Relaxed structures: F-43m CdTe(110) on R-3m NaHoS2(10-14)

3 cells of CdTe(110) on 3 of NaHoS2(10-14), with [1-1-2] along [20-2-1]; the film is strained by +4.4% and −0.3% in the plane and −1.5% along its normal. The learned potential PET-MAD placed the film on the substrate, for up to three pairs of terminations. DFT then relaxed up to 6 Å on each side of the interface, with the rest of the substrate held and the rest of the film rigid, and the same atoms of each slab alone.

The interface (30 Cd, 21 Ho, 21 Na, 42 S and 30 Te atoms), relaxed in r2SCAN+rVV10:
144
Lattice="0 7.9703 0 -11.7973 0 0 0 0 53.76" pbc="T T F"
S -9.828 6.377 6.556
S -5.896 6.377 6.556
S -1.964 6.377 6.556
Na -11.794 4.295 6.684
Na -7.862 4.295 6.684
Na -3.929 4.295 6.684
Ho -11.796 0.184 6.848
Ho -7.863 0.184 6.848
Ho -3.931 0.184 6.848
S -9.831 2.114 6.764
S -5.898 2.114 6.764
S -1.966 2.114 6.764
S -7.865 0.345 9.493
S -3.932 0.345 9.493
S 0 0.345 9.493
Ho -9.831 2.267 9.495
Ho -5.899 2.267 9.495
Ho -1.966 2.267 9.495
Na -9.832 6.213 9.484
Na -5.9 6.213 9.484
Na -1.968 6.213 9.484
S -7.866 4.143 9.585
S -3.934 4.143 9.585
S -0.001 4.143 9.585
Na -7.865 0.209 12.334
Na -3.932 0.209 12.334
Na 0 0.209 12.334
S -9.831 2.31 12.259
S -5.899 2.31 12.259
S -1.966 2.31 12.259
Ho -7.865 4.194 12.334
Ho -3.932 4.194 12.334
Ho 0 4.194 12.334
S -9.831 6.079 12.409
S -5.899 6.079 12.409
S -1.966 6.079 12.409
Na -9.831 2.15 15.133
Na -5.899 2.15 15.133
Na -1.966 2.15 15.133
S -7.865 4.25 15.058
S -3.932 4.25 15.058
S 0 4.25 15.058
Ho -9.831 6.135 15.133
Ho -5.899 6.135 15.133
Ho -1.966 6.135 15.133
S -7.865 0.049 15.208
S -3.932 0.049 15.208
S 0 0.049 15.208
Ho -7.865 0.105 17.932
Ho -3.932 0.105 17.932
Ho 0 0.105 17.932
Na -7.865 4.09 17.932
Na -3.932 4.09 17.932
Na 0 4.09 17.932
S -9.831 6.191 17.856
S -5.899 6.191 17.856
S -1.966 6.191 17.856
S -9.831 1.989 18.007
S -5.899 1.989 18.007
S -1.966 1.989 18.007
S -3.937 0.173 20.645
S -11.79 0.16 20.679
S -7.867 0.16 20.658
Ho -1.96 2.022 20.737
S -3.927 3.93 20.732
Na -5.907 6.045 20.701
Ho -5.914 2.037 20.753
Ho -9.821 2.051 20.759
S -11.789 3.921 20.85
S -7.873 3.962 20.832
Na -9.856 6.04 20.761
Na -1.936 6.04 20.79
Ho -3.944 4.114 23.332
S -9.739 2.134 23.433
S -2.057 2.122 23.455
S -5.879 2.182 23.503
Ho -0.045 3.92 23.532
Ho -7.799 4.068 23.524
S -5.877 5.915 23.479
Na -3.915 7.92 23.466
Na -7.858 7.964 23.509
Na -0.061 7.968 23.645
S -1.931 5.774 23.685
S -9.941 5.831 23.986
Cd -10.279 5.293 26.545
Te -11.562 2.7 26.576
Te -3.543 7.841 26.568
Te -7.47 4.985 26.677
Cd -6.197 7.406 27.14
Cd -2.436 2.329 27.155
Te -7.608 1.187 28.838
Cd -10.486 1.332 28.814
Te -11.436 6.624 28.792
Cd -2.486 6.634 28.864
Cd -6.521 3.778 28.986
Te -3.677 4.033 28.957
Te -11.494 2.619 31.139
Cd -2.576 2.609 31.139
Cd -10.441 5.266 31.139
Te -7.562 5.276 31.139
Cd -6.508 7.922 31.139
Te -3.629 7.933 31.139
Cd -10.441 1.28 33.412
Te -7.562 1.291 33.412
Cd -6.508 3.937 33.412
Te -3.629 3.948 33.412
Te -11.494 6.605 33.412
Cd -2.576 6.594 33.412
Te -11.494 2.619 35.684
Cd -2.576 2.609 35.684
Cd -10.441 5.266 35.684
Te -7.562 5.276 35.684
Cd -6.508 7.922 35.684
Te -3.629 7.933 35.684
Cd -10.441 1.28 37.957
Te -7.562 1.291 37.957
Cd -6.508 3.937 37.957
Te -3.629 3.948 37.957
Te -11.494 6.605 37.957
Cd -2.576 6.594 37.957
Te -11.494 2.619 40.23
Cd -2.576 2.609 40.23
Cd -10.441 5.266 40.23
Te -7.562 5.276 40.23
Cd -6.508 7.922 40.23
Te -3.629 7.933 40.23
Cd -10.441 1.28 42.502
Te -7.562 1.291 42.502
Cd -6.508 3.937 42.502
Te -3.629 3.948 42.502
Te -11.494 6.605 42.502
Cd -2.576 6.594 42.502
Te -11.521 2.644 44.748
Te -7.589 5.301 44.748
Te -3.656 7.958 44.748
Cd -2.608 2.633 44.838
Cd -10.473 5.29 44.838
Cd -6.54 7.947 44.838
Cd -10.126 0.914 46.434
Cd -6.193 3.571 46.434
Cd -2.261 6.228 46.434
Te -7.46 1.195 47.202
Te -3.528 3.851 47.202
Te -11.393 6.508 47.202

The strained slab of F-43m CdTe(110) alone (30 Cd and 30 Te atoms), relaxed in r2SCAN+rVV10:
60
Lattice="0 7.9703 0 -11.7973 0 0 0 0 34.56" pbc="T T F"
Te -11.382 2.534 6.903
Te -7.451 5.193 6.9
Te -3.518 7.849 6.901
Cd -2.251 2.254 7.671
Cd -10.117 4.912 7.669
Cd -6.184 7.57 7.669
Cd -10.463 1.318 9.264
Cd -6.531 3.976 9.263
Cd -2.599 6.633 9.262
Te -7.583 1.331 9.356
Te -3.65 3.987 9.354
Te -11.515 6.644 9.355
Te -11.488 2.633 11.598
Cd -2.57 2.622 11.598
Cd -10.435 5.279 11.598
Te -7.556 5.289 11.598
Cd -6.502 7.935 11.598
Te -3.623 7.946 11.598
Cd -10.435 1.294 13.87
Te -7.556 1.304 13.87
Cd -6.502 3.95 13.87
Te -3.623 3.961 13.87
Te -11.488 6.618 13.87
Cd -2.57 6.607 13.87
Te -11.488 2.633 16.143
Cd -2.57 2.622 16.143
Cd -10.435 5.279 16.143
Te -7.556 5.289 16.143
Cd -6.502 7.935 16.143
Te -3.623 7.946 16.143
Cd -10.435 1.294 18.416
Te -7.556 1.304 18.415
Cd -6.502 3.95 18.416
Te -3.623 3.961 18.415
Te -11.488 6.618 18.415
Cd -2.57 6.607 18.416
Te -11.488 2.633 20.688
Cd -2.57 2.622 20.688
Cd -10.435 5.279 20.688
Te -7.556 5.289 20.688
Cd -6.502 7.935 20.688
Te -3.623 7.946 20.688
Cd -10.435 1.294 22.961
Te -7.556 1.304 22.961
Cd -6.502 3.95 22.961
Te -3.623 3.961 22.961
Te -11.488 6.618 22.961
Cd -2.57 6.607 22.961
Te -3.651 0.001 25.206
Te -11.515 2.657 25.206
Te -7.583 5.314 25.206
Cd -2.602 2.646 25.297
Cd -10.467 5.303 25.297
Cd -6.535 7.96 25.297
Cd -10.12 0.927 26.893
Cd -6.187 3.584 26.893
Cd -2.255 6.241 26.893
Te -7.455 1.208 27.66
Te -3.522 3.864 27.66
Te -11.387 6.521 27.66
